Relaxed structures from a DFT study of the (-122) twin boundary in monoclinic HfO2

They can include metastable forms and reference structures, such as a clean host or a free molecule. Learned potentials proposed many of the starting structures, and made any amorphous part.

One form of the boundary (68 Hf and 136 O atoms), relaxed in r2SCAN:
204
Lattice="7.4085 0 0 2.5815 10.399 0 0.6991 -4.4018 30.4974" pbc="T T T"
O 2.495 2.884 0.028
O 3.865 8.059 0.041
O 2.468 0.344 0.145
Hf 9.22 8.938 0.092
Hf 5.825 8.859 0.353
O 6.888 4.688 0.492
O 7.347 0.055 1.27
Hf 3.584 6.287 1.41
O 4.322 4.399 1.679
Hf 7.588 6.212 1.672
O 5.547 7.098 1.7
O 4.293 1.881 1.821
O 9.338 7.619 1.775
O 8.094 2.407 1.858
Hf 6.027 3.288 1.881
O 1.871 5.09 1.983
Hf 2.638 3.204 2.241
O 6.316 9.454 2.273
O 6.658 4.865 3.043
Hf 0.433 0.633 3.165
O 3.766 9.139 3.38
Hf 4.377 0.508 3.582
O 2.381 1.454 3.554
O 6.131 1.951 3.553
O 3.725 6.606 3.62
O 7.566 7.133 3.641
Hf 5.492 8.098 3.631
O 8.721 9.846 3.684
Hf 9.489 7.989 3.966
O 3.2 3.783 4.211
O 8.049 3.499 4.805
Hf 7.297 5.337 4.927
O 6.191 9.496 4.875
O 5.584 6.687 5.245
O 0.563 0.918 5.321
Hf 3.86 5.311 5.299
O 9.244 6.171 5.35
O 4.316 1.528 5.534
Hf 2.218 2.426 5.53
Hf 6.323 2.291 5.599
O 5.597 4.203 5.598
O 2.516 8.643 5.884
O 2.852 3.738 7.077
Hf 5.774 7.396 7.123
Hf 0.595 -0.173 7.184
O 6.062 0.77 7.224
O 2.315 1.147 7.205
O 7.563 2.801 7.156
O 7.388 5.978 7.195
O 3.831 6.333 7.201
Hf 9.118 7.255 7.178
O 7.474 8.532 7.189
O 4.912 9.134 7.254
Hf 4.087 0.053 7.362
O 9.884 8.712 8.478
Hf 6.37 2.432 8.728
Hf 2.217 2.577 8.746
O 4.336 1.698 8.838
O 5.609 4.344 8.8
O 7.993 1.042 9.057
Hf 3.919 5.5 9.134
O 9.274 6.261 9.05
O 5.635 6.86 9.091
O 3.726 -0.682 9.421
Hf 7.319 5.488 9.413
O 8.062 3.637 9.485
O 3.196 3.927 10.107
Hf 9.511 8.159 10.394
O 6.171 -0.387 10.712
O 3.778 6.8 10.748
O 7.592 7.316 10.714
Hf 5.539 8.277 10.682
Hf 4.437 0.734 10.807
O 2.425 1.62 10.794
O 6.174 2.12 10.811
O 1.237 -1.083 10.921
Hf 7.894 0.809 11.179
O 6.717 5.022 11.311
O 3.743 -0.749 12.044
Hf 2.679 3.377 12.09
O 9.326 5.265 12.363
O 4.335 2.058 12.543
O 8.145 2.585 12.503
Hf 6.076 3.464 12.476
O 4.365 4.573 12.628
O 5.587 7.289 12.613
O 9.389 7.787 12.589
Hf 7.631 6.38 12.667
Hf 3.632 6.461 12.951
O 7.435 0.222 13.1
O 6.912 4.867 13.851
Hf 3.288 -1.361 13.961
O 2.522 0.518 14.247
Hf 6.694 -1.28 14.259
O 2.555 3.056 14.332
O 7.524 7.7 14.346
O 3.92 8.232 14.309
O 6.18 2.514 14.409
O 4.992 -0.165 14.463
Hf 8.238 1.644 14.459
Hf 4.217 1.718 14.727
O 3.173 5.864 14.838
O 7.516 0.134 15.66
Hf 6.472 4.279 15.77
Hf 2.451 4.353 16.038
O 5.697 6.162 16.035
O 4.509 3.483 16.089
O 6.769 -2.235 16.189
O 3.166 -1.703 16.151
O 8.134 2.941 16.165
Hf 3.995 7.278 16.239
O 8.167 5.48 16.25
Hf 7.401 7.358 16.536
O 3.777 1.13 16.647
O 3.254 5.775 17.398
Hf 7.058 -0.463 17.547
Hf 3.058 -0.383 17.83
O 1.3 -1.79 17.908
O 5.102 -1.292 17.885
O 6.324 1.424 17.87
Hf 4.613 2.534 18.021
O 2.544 3.412 17.995
O 6.355 3.939 17.954
O 1.363 0.732 18.135
Hf 8.01 2.62 18.408
O 6.946 6.746 18.453
O 3.972 0.976 19.187
Hf 2.795 5.188 19.318
O 9.452 7.08 19.577
O 6.911 -0.803 19.75
O 4.515 3.877 19.687
O 8.264 4.377 19.704
Hf 6.252 5.263 19.69
Hf 5.15 -2.28 19.816
O 3.097 -1.319 19.784
O 4.518 6.384 19.785
Hf 1.178 -2.162 20.103
O 7.493 2.071 20.391
O 2.627 2.36 21.012
Hf 3.37 0.51 21.084
O 6.963 6.68 21.076
O 5.054 -0.863 21.406
O 1.415 -0.264 21.447
Hf 6.77 0.497 21.363
O 2.696 4.955 21.441
O 5.08 1.654 21.697
O 6.353 4.299 21.659
Hf 8.472 3.42 21.752
Hf 4.319 3.565 21.769
O 0.806 -2.715 22.019
Hf 6.603 5.944 23.135
O 5.777 -3.137 23.243
O 3.215 -2.535 23.308
Hf 1.571 -1.257 23.32
O 6.859 -0.336 23.296
O 3.301 0.019 23.303
O 3.126 3.196 23.342
O 8.374 4.85 23.292
O 4.627 5.227 23.273
Hf 10.094 6.171 23.313
Hf 4.916 -1.398 23.374
O 7.837 2.259 23.42
O 8.173 -2.645 24.614
O 5.093 1.794 24.899
Hf 4.366 3.706 24.898
Hf 8.471 3.571 24.968
O 6.373 4.469 24.964
O 1.445 -0.174 25.147
Hf 6.829 0.686 25.199
O 10.126 5.079 25.176
O 5.106 -0.69 25.252
O 4.498 -3.499 25.623
Hf 3.392 0.66 25.57
O 2.64 2.498 25.692
O 7.489 2.214 26.286
Hf 1.2 -1.992 26.531
O 1.969 -3.849 26.813
Hf 5.197 -2.101 26.866
O 3.123 -1.135 26.856
O 6.965 -0.608 26.877
O 4.559 4.046 26.945
O 8.308 4.544 26.943
Hf 6.312 5.489 26.915
O 6.923 -3.141 27.118
Hf 10.256 5.364 27.332
O 4.031 1.132 27.454
O 4.374 -3.457 28.224
Hf 8.051 2.794 28.256
O 8.818 0.907 28.514
Hf 4.662 2.709 28.617
O 2.595 3.59 28.639
O 1.352 -1.621 28.722
O 6.397 4.116 28.677
O 5.142 -1.101 28.798
Hf 3.101 -0.215 28.825
O 6.368 1.599 28.818
Hf 7.106 -0.29 29.087
O 3.342 5.943 29.227
O 3.802 1.309 30.005
Hf 4.864 -2.861 30.144
Hf 1.469 -2.941 30.405
O 8.221 5.653 30.353
O 6.824 -2.061 30.457
O 8.195 3.113 30.47

One form of the boundary (68 Hf and 136 O atoms), relaxed in r2SCAN:
204
Lattice="7.4085 0 0 2.5815 10.399 0 -0.7024 4.3943 30.4968" pbc="T T T"
O 1.534 2.865 0.411
Hf 5.158 9.119 0.521
O 5.933 7.236 0.787
Hf 9.179 9.045 0.79
O 7.121 9.915 0.84
O 5.883 4.702 0.903
O 2.28 5.234 0.94
O 3.496 10.457 0.917
Hf 7.635 6.121 0.99
O 3.463 7.918 1.001
Hf 4.229 6.04 1.287
O 5.271 1.869 1.398
O 8.377 7.623 2.149
Hf 1.991 3.463 2.298
O 2.725 1.576 2.622
Hf 5.991 3.382 2.581
O 3.947 4.291 2.636
O 7.749 4.789 2.659
O 5.275 9.46 2.706
O 9.086 9.986 2.746
Hf 4.436 0.466 2.772
O 7.685 2.267 2.886
O 4.683 6.653 3.204
Hf 3.62 10.778 3.16
O 5.077 2.023 3.938
Hf 8.835 8.211 4.07
O 2.178 6.319 4.329
Hf 5.378 8.135 4.442
O 7.115 9.522 4.438
O 2.138 3.803 4.501
O 5.951 4.318 4.534
O 7.112 7.015 4.536
O 3.366 9.021 4.456
Hf 3.899 5.28 4.567
Hf 7.87 5.161 4.854
O 1.554 0.929 5.143
Hf 5.678 2.49 5.835
O 4.668 6.719 5.828
O 9.003 11.039 5.765
Hf 2.278 2.503 6.113
O 7.633 3.263 6.198
O 3.995 3.863 6.158
O 8.934 8.444 6.192
O 3.968 1.346 6.448
O 5.276 9.1 6.411
Hf 7.311 9.833 6.521
Hf 3.158 9.978 6.504
O 8.242 5.713 6.77
Hf 5.028 7.452 7.887
O 2.19 3.334 8.046
O 3.271 6.134 7.992
O 7.003 8.17 8.024
O 3.256 8.546 8.044
O 5.747 2.978 8.054
Hf 7.477 4.255 8.071
Hf 4.133 4.396 8.126
O 5.834 5.532 8.06
Hf 1.536 7.226 8.064
O 8.504 10.201 8.094
O 3.793 11.137 8.176
O 0.877 5.642 9.365
O 6.537 11.6 9.649
O 5.257 8.924 9.716
Hf 7.264 9.688 9.65
Hf 3.159 9.824 9.721
Hf 2.218 2.308 9.948
O 7.603 3.17 9.898
O 1.504 8.315 9.928
O 3.942 3.685 10.003
Hf 5.656 2.336 10.321
O 4.548 6.494 10.373
O 8.99 10.896 10.445
O 4.141 11.18 11.038
Hf 7.848 4.987 11.283
O 2.083 3.603 11.628
O 5.925 4.13 11.607
Hf 3.85 5.095 11.617
O 7.079 6.844 11.563
Hf 5.317 7.904 11.666
O 3.321 8.85 11.695
O 7.071 9.348 11.696
O 2.124 6.136 11.871
Hf 1.374 8.03 12.084
O 5.016 1.863 12.205
O 4.675 6.451 12.975
Hf 3.578 10.6 13.008
O 0.229 2.088 13.264
O 5.233 9.278 13.428
O 9.034 9.803 13.39
Hf 6.967 10.685 13.368
O 3.905 4.096 13.549
O 7.696 4.616 13.473
Hf 5.946 3.209 13.576
O 5.261 11.795 13.571
Hf 1.942 3.285 13.838
O 8.286 7.452 13.979
O 7.829 12.084 14.756
Hf 4.183 5.856 14.895
O 3.407 7.741 15.102
O 2.223 5.056 15.207
Hf 7.578 5.935 15.156
O 3.434 10.28 15.221
O 5.854 4.513 15.276
Hf 1.709 8.858 15.341
O 7.065 9.737 15.29
O 5.88 7.053 15.395
Hf 5.105 8.937 15.602
O 1.459 2.709 15.741
O 1.002 7.341 16.518
Hf 7.346 11.508 16.659
O 4.026 2.998 16.926
O 5.382 10.698 16.948
Hf 3.341 11.584 16.921
O 1.592 10.177 17.024
Hf 2.32 4.108 17.129
O 0.253 4.99 17.107
O 4.055 5.516 17.069
O 9.058 12.706 17.233
Hf 5.709 4.193 17.489
O 4.612 8.343 17.522
O 4.272 12.931 18.292
Hf 7.914 6.764 18.413
O 7.164 8.657 18.626
O 2.217 5.446 18.801
O 5.966 5.943 18.802
Hf 3.97 6.889 18.83
O 2.208 7.949 18.933
Hf 5.437 9.698 18.88
O 3.363 10.663 18.89
O 7.204 11.19 18.869
Hf 1.439 9.807 19.214
O 5.146 3.614 19.458
O 0.298 3.897 20.052
O 4.74 8.299 20.123
Hf 3.632 12.457 20.176
O 5.346 11.108 20.494
Hf 7.069 12.485 20.549
O 7.784 6.478 20.569
O 1.685 11.623 20.599
O 2.75 3.193 20.848
Hf 6.129 4.97 20.776
Hf 2.024 5.105 20.847
O 4.031 5.869 20.781
O 8.411 9.152 21.132
O 5.495 3.656 22.321
O 0.784 4.593 22.403
Hf 7.751 7.568 22.433
O 3.454 9.261 22.437
Hf 5.155 10.397 22.37
Hf 1.81 10.538 22.426
O 3.541 11.815 22.443
O 6.032 6.247 22.453
O 2.285 6.623 22.473
O 6.017 8.659 22.504
O 7.098 11.46 22.451
Hf 4.26 7.341 22.61
O 1.045 9.08 23.727
Hf 6.13 4.816 23.993
Hf 1.977 4.96 23.976
O 5.319 13.447 24.049
O 4.011 5.693 24.086
O 0.354 6.35 24.304
O 5.292 10.93 24.339
O 1.654 11.531 24.299
Hf 7.009 12.29 24.384
O 0.284 3.755 24.732
O 4.62 8.074 24.669
Hf 3.61 12.304 24.662
O 7.733 13.865 25.354
Hf 1.417 9.632 25.643
Hf 5.389 9.514 25.93
O 5.922 5.772 26.041
O 2.175 7.778 25.961
O 3.336 10.475 25.963
O 7.15 10.991 25.996
O 2.172 5.272 26.058
Hf 3.91 6.658 26.055
O 7.11 8.475 26.167
Hf 0.452 6.583 26.427
O 4.211 12.77 26.559
Hf 5.668 4.015 27.337
O 4.604 8.141 27.293
O 1.602 12.526 27.611
Hf 4.852 14.328 27.725
O 0.202 4.807 27.751
O 4.012 5.334 27.791
O 1.538 10.004 27.838
O 5.341 10.502 27.861
Hf 3.297 11.412 27.916
O 6.563 13.218 27.874
Hf 7.296 11.331 28.199
O 0.911 7.171 28.348
O 4.017 12.924 29.099
Hf 5.059 8.753 29.209
O 5.825 6.875 29.496
Hf 1.653 8.673 29.507
O 5.792 4.336 29.58
O 7.008 9.56 29.557
O 3.404 10.091 29.594
O 2.167 4.878 29.657
Hf 0.109 5.749 29.707
O 3.355 7.558 29.71
Hf 4.129 5.675 29.975
O 7.754 11.929 30.086

One form of the boundary (72 Hf and 144 O atoms), relaxed in r2SCAN:
216
Lattice="7.4085 0 0 2.5815 10.399 0 3.6945 0.5931 32.289" pbc="T T T"
O 2.583 2.857 0.04
O 3.794 8.081 0.024
Hf 7.929 3.742 0.088
O 3.76 5.539 0.114
Hf 4.539 3.659 0.372
O 8.154 9.901 0.49
O 8.662 5.241 1.271
Hf 2.293 1.09 1.407
Hf 6.294 1.015 1.674
O 4.253 1.915 1.728
O 5.606 9.601 1.72
O 8.049 2.414 1.764
O 5.57 7.083 1.811
O 9.382 7.61 1.857
Hf 7.314 8.488 1.879
O 3.158 10.291 1.98
O 4.994 4.271 2.302
Hf 3.917 8.402 2.262
O 7.962 10.051 3.033
Hf 9.134 5.833 3.18
O 2.479 3.941 3.43
Hf 5.675 5.755 3.546
O 7.41 7.146 3.542
O 2.44 1.424 3.599
O 6.254 1.943 3.634
O 3.665 6.644 3.561
Hf 4.203 2.907 3.664
O 7.412 4.639 3.657
Hf 8.172 2.786 3.959
O 4.438 8.953 4.243
Hf 5.982 0.114 4.93
O 4.958 4.342 4.931
O 9.304 8.662 4.859
Hf 2.579 0.127 5.217
O 7.936 0.891 5.299
O 4.296 1.485 5.253
O 9.234 6.069 5.301
O 5.577 6.723 5.518
O 6.852 9.371 5.548
Hf 7.608 7.458 5.622
Hf 3.459 7.604 5.605
O 8.554 3.34 5.875
Hf 5.33 5.083 7.009
O 2.494 0.966 7.149
O 3.574 3.764 7.11
O 7.306 5.801 7.134
O 6.053 0.609 7.155
Hf 7.782 1.887 7.172
Hf 4.437 2.026 7.216
O 6.137 3.162 7.154
Hf 9.248 4.859 7.17
O 3.558 6.178 7.151
O 8.805 7.836 7.19
O 4.094 8.77 7.266
O 8.58 3.282 8.469
Hf 7.573 7.333 8.749
O 5.563 6.575 8.819
Hf 3.465 7.467 8.82
O 6.842 9.245 8.751
O 7.91 0.809 9.001
O 9.219 5.959 9.034
O 4.251 1.332 9.1
Hf 5.108 10.356 9.058
Hf 8.544 10.379 9.416
O 4.869 4.148 9.464
O 9.296 8.54 9.539
O 4.445 8.825 10.141
Hf 8.157 2.634 10.387
O 2.392 1.253 10.728
O 6.233 1.78 10.706
Hf 4.158 2.746 10.706
O 7.388 4.491 10.681
Hf 5.629 5.56 10.767
O 3.63 6.498 10.799
O 7.383 6.995 10.798
O 2.434 3.787 10.963
Hf 9.092 5.679 11.189
O 7.908 9.906 11.298
O 4.971 4.108 12.066
Hf 3.892 8.246 12.115
O 10.531 10.134 12.375
O 5.545 6.925 12.532
O 9.346 7.45 12.502
Hf 7.275 8.333 12.469
O 4.21 1.749 12.637
O 8.013 2.265 12.578
Hf 6.257 0.855 12.665
O 5.571 9.444 12.667
Hf 2.253 0.934 12.952
O 8.612 5.097 13.093
O 8.123 9.737 13.841
Hf 4.492 3.507 13.972
O 3.722 5.389 14.225
O 2.536 2.706 14.316
Hf 7.897 3.587 14.266
O 3.755 7.927 14.332
O 6.158 2.17 14.351
O 7.377 7.387 14.399
O 6.193 4.699 14.487
Hf 9.434 6.505 14.454
Hf 5.421 6.584 14.726
O 1.79 0.351 14.854
O 8.727 4.989 15.65
Hf 7.659 9.159 15.747
O 4.317 0.642 16.026
Hf 11.066 9.23 16.032
O 9.322 7.824 16.132
O 5.704 8.359 16.077
O 7.981 2.633 16.212
O 4.362 3.168 16.157
Hf 2.619 1.762 16.257
O 9.368 10.351 16.263
Hf 6.025 1.833 16.542
O 4.957 6.003 16.639
O 11.895 10.641 17.435
Hf 8.263 4.408 17.563
Hf 4.25 4.487 17.835
O 7.492 6.293 17.802
O 6.308 3.605 17.89
O 7.526 8.822 17.938
O 9.929 3.065 17.957
Hf 5.788 7.405 18.023
O 11.148 8.286 17.973
O 9.962 5.603 18.064
Hf 9.193 7.485 18.317
O 5.561 1.256 18.448
O 5.073 5.895 19.196
Hf 11.432 10.058 19.337
O 8.113 1.548 19.622
Hf 7.428 10.137 19.624
O 5.672 8.727 19.711
O 9.475 9.243 19.652
Hf 6.41 2.659 19.82
O 4.338 3.542 19.787
O 8.14 4.067 19.757
O 3.154 0.858 19.914
Hf 9.793 2.746 20.174
O 8.713 6.884 20.223
O 5.777 1.086 20.991
Hf 4.593 5.313 21.1
O 11.25 7.205 21.326
O 6.302 3.997 21.491
O 10.055 4.494 21.49
Hf 8.055 5.432 21.522
O 6.297 6.501 21.608
Hf 9.527 8.246 21.583
O 7.451 9.213 21.583
O 11.293 9.739 21.561
Hf 5.528 8.358 21.902
O 9.239 2.167 22.148
O 4.389 2.452 22.75
O 8.816 6.844 22.825
Hf 5.14 0.614 22.873
Hf 8.577 0.637 23.231
O 9.433 9.66 23.189
O 4.466 5.034 23.255
O 5.774 10.183 23.288
O 6.843 1.747 23.538
Hf 10.219 3.525 23.469
Hf 6.112 3.659 23.54
O 8.122 4.417 23.47
O 5.104 7.71 23.82
O 9.591 2.222 25.023
O 4.88 3.156 25.099
O 10.126 4.814 25.138
Hf 4.437 6.133 25.119
O 7.547 7.83 25.135
Hf 9.248 8.966 25.073
Hf 5.903 9.105 25.117
O 11.191 10.027 25.14
O 7.632 10.383 25.134
O 6.379 5.191 25.154
O 10.111 7.228 25.179
Hf 8.355 5.909 25.28
O 5.13 7.652 26.414
O 6.832 1.621 26.741
Hf 10.225 3.389 26.684
Hf 6.076 3.534 26.667
O 8.108 4.269 26.771
O 4.451 4.923 26.988
O 9.388 9.507 27.036
O 5.749 10.101 26.99
Hf 11.105 10.865 27.072
O 4.38 2.33 27.43
O 8.726 6.65 27.358
Hf 7.703 10.878 27.359
O 9.246 2.039 28.046
Hf 5.513 8.206 28.33
O 6.273 6.353 28.632
Hf 9.482 8.085 28.625
O 6.275 3.847 28.747
O 10.019 4.348 28.728
Hf 8.01 5.237 28.743
O 7.43 9.049 28.655
O 11.244 9.568 28.69
O 11.206 7.051 28.859
Hf 4.551 5.159 29.109
O 5.723 0.941 29.256
Hf 9.767 2.59 30.027
O 8.69 6.721 29.987
O 10.527 0.701 30.309
Hf 6.371 2.504 30.41
O 4.302 3.382 30.432
O 8.115 3.909 30.478
O 5.635 8.578 30.525
O 8.079 1.391 30.569
O 9.431 9.078 30.561
Hf 7.39 9.977 30.615
Hf 11.392 9.902 30.882
O 5.023 5.751 31.018
O 5.53 1.091 31.799
Hf 9.146 7.333 31.917
O 9.924 5.453 32.175
Hf 5.755 7.25 32.201
O 11.102 8.136 32.249
O 9.891 2.912 32.265

One form of the boundary (72 Hf and 144 O atoms), relaxed in r2SCAN:
216
Lattice="7.4085 0 0 2.5815 10.399 0 3.716 -0.5892 32.2901" pbc="T T T"
O 6.184 2.328 0.013
O 2.566 2.863 0.068
Hf 7.928 3.734 0.112
O 3.76 5.545 0.119
Hf 4.521 3.663 0.398
O 8.171 9.892 0.495
O 8.642 5.254 1.291
Hf 2.283 1.088 1.419
Hf 6.296 1.009 1.69
O 4.239 1.891 1.745
O 5.637 9.602 1.657
O 8.026 2.431 1.812
O 5.602 7.073 1.794
O 9.388 7.61 1.829
Hf 7.341 8.49 1.879
O 3.166 10.292 1.919
Hf 3.935 8.41 2.172
O 4.985 4.241 2.304
O 8.055 10 3.051
Hf 9.105 5.837 3.193
O 2.433 3.948 3.478
Hf 5.701 5.759 3.479
O 3.653 6.652 3.507
O 2.407 1.43 3.613
O 6.209 1.954 3.643
O 7.456 7.168 3.567
Hf 4.137 2.837 3.676
O 7.393 4.638 3.769
Hf 8.162 2.75 4.03
O 4.415 9.011 4.078
O 4.769 4.41 4.846
Hf 5.954 0.184 4.955
O 9.286 8.691 5.181
O 7.9 1.003 5.346
O 4.245 1.5 5.347
Hf 2.491 0.064 5.378
O 9.244 6.157 5.417
O 5.677 6.683 5.438
Hf 3.601 7.649 5.438
O 6.831 9.395 5.464
Hf 7.601 7.538 5.758
O 8.716 3.33 6.004
O 6.158 3.045 6.606
Hf 5.407 4.883 6.729
O 4.312 9.051 6.679
O 3.695 6.236 7.044
O 6.081 0.463 7.111
Hf 9.378 4.86 7.087
O 7.354 5.713 7.144
O 2.425 1.079 7.326
Hf 7.736 1.972 7.324
Hf 4.435 1.838 7.395
O 3.704 3.75 7.394
O 8.025 8.186 7.676
O 8.365 3.275 8.878
Hf 3.881 6.931 8.928
O 4.168 0.307 9.011
O 7.83 0.684 8.994
O 5.668 2.341 8.954
O 5.497 5.514 8.99
O 9.346 5.87 8.996
Hf 7.226 6.792 8.972
O 5.581 8.067 8.99
O 10.426 8.67 9.036
Hf 8.692 9.764 8.975
Hf 4.774 9.988 9.14
O 7.998 8.245 10.27
Hf 4.472 1.964 10.523
Hf 7.731 2.11 10.54
O 2.44 1.229 10.628
O 3.715 3.877 10.597
O 6.097 0.575 10.845
O 7.38 5.797 10.846
Hf 9.432 5.032 10.928
O 3.741 6.391 10.892
Hf 5.426 5.019 11.215
O 4.404 9.247 11.214
O 6.167 3.169 11.285
O 8.71 3.459 11.902
Hf 7.616 7.691 12.186
O 9.293 6.329 12.546
O 5.699 6.848 12.511
Hf 3.647 7.812 12.481
O 6.856 9.545 12.489
Hf 2.538 0.261 12.6
O 7.937 1.15 12.584
O 4.273 1.652 12.603
O 9.332 8.846 12.715
Hf 5.997 0.339 12.965
O 4.825 4.557 13.112
O 4.438 9.176 13.843
Hf 8.189 2.908 13.883
O 7.429 4.797 14.165
O 2.433 1.589 14.335
O 6.245 2.116 14.288
Hf 4.177 2.994 14.266
O 9.877 4.107 14.424
O 3.698 6.82 14.417
O 7.494 7.319 14.381
Hf 5.739 5.92 14.471
Hf 9.146 5.995 14.738
O 5.525 -0.253 14.874
O 5.017 4.407 15.655
Hf 11.392 8.564 15.773
O 8.032 0.045 16.031
O 8.065 2.586 16.121
O 9.436 7.761 16.105
Hf 7.374 8.647 16.057
Hf 6.332 1.163 16.234
O 4.27 2.049 16.185
O 5.641 7.223 16.169
O 5.674 9.765 16.259
Hf 2.314 1.246 16.517
O 8.689 5.403 16.635
O 8.181 10.063 17.416
Hf 4.56 3.815 17.552
Hf 7.967 3.89 17.82
O 6.212 2.491 17.909
O 10.008 2.99 17.873
O 3.829 5.703 17.866
Hf 9.529 6.816 18.024
O 7.461 7.694 18.002
O 11.273 8.22 17.956
O 6.277 5.013 18.125
O 9.268 0.634 18.447
Hf 5.517 6.902 18.407
O 8.881 5.252 19.178
Hf 7.709 9.47 19.325
O 4.374 0.964 19.575
O 4.413 3.481 19.744
O 9.433 8.158 19.687
O 5.769 8.659 19.706
Hf 11.168 9.549 19.691
O 6.85 0.265 19.801
Hf 10.059 1.998 19.809
O 8.007 2.961 19.779
Hf 6.09 2.119 20.104
O 4.996 6.35 20.388
O 7.539 6.641 21.005
O 9.302 0.562 21.076
Hf 8.28 4.79 21.076
O 9.966 3.419 21.399
O 6.326 4.013 21.444
Hf 4.274 4.778 21.362
O 7.61 9.235 21.446
O 9.991 5.933 21.693
O 11.266 8.581 21.663
Hf 5.975 7.7 21.75
Hf 9.235 7.846 21.767
O 5.708 1.565 22.02
Hf 8.932 -0.178 23.15
Hf 5.014 0.046 23.315
O 3.28 1.14 23.254
O 8.125 1.742 23.3
Hf 6.48 3.018 23.318
O 4.36 3.94 23.295
O 8.209 4.296 23.3
O 8.038 7.469 23.336
O 5.876 9.126 23.296
O 9.538 9.503 23.279
Hf 9.825 2.879 23.362
O 5.341 6.534 23.412
O 5.681 1.624 24.614
O 10.002 6.06 24.896
Hf 9.271 7.972 24.895
Hf 5.97 7.838 24.966
O 11.281 8.73 24.964
O 6.352 4.096 25.146
O 10.011 3.574 25.246
Hf 4.328 4.95 25.203
O 7.625 9.346 25.179
O 9.394 0.759 25.611
Hf 8.299 4.926 25.561
O 7.548 6.765 25.684
O 4.99 6.48 26.287
Hf 6.106 2.272 26.532
O 6.875 0.415 26.826
Hf 10.105 2.161 26.852
O 8.029 3.127 26.852
O 4.462 3.653 26.873
O 9.461 8.31 26.943
O 5.806 8.807 26.945
Hf 11.215 9.746 26.912
O 4.42 1.119 27.109
Hf 7.752 9.626 27.335
O 8.937 5.399 27.444
O 9.291 0.799 28.213
Hf 5.544 7.06 28.26
O 6.313 5.172 28.521
Hf 9.569 6.973 28.614
O 7.498 7.856 28.647
O 6.25 2.642 28.723
O 11.299 8.38 28.677
O 10.053 3.158 28.783
Hf 8.005 4.051 28.811
O 11.273 5.862 28.813
Hf 4.601 3.973 29.098
O 5.651 -0.191 29.239
O 8.721 5.569 29.986
Hf 9.771 1.4 30.118
O 10.54 -0.482 30.371
Hf 6.366 1.32 30.412
O 4.318 2.2 30.462
O 8.104 2.737 30.497
O 5.68 7.379 30.478
O 9.467 7.919 30.545
O 8.07 0.207 30.633
Hf 7.41 8.801 30.6
Hf 11.423 8.722 30.871
O 5.064 4.556 30.999
O 5.535 -0.083 31.796
Hf 9.185 6.147 31.892
O 9.946 4.265 32.172
Hf 5.778 6.076 32.178
O 11.14 6.947 32.223
O 7.522 7.482 32.277
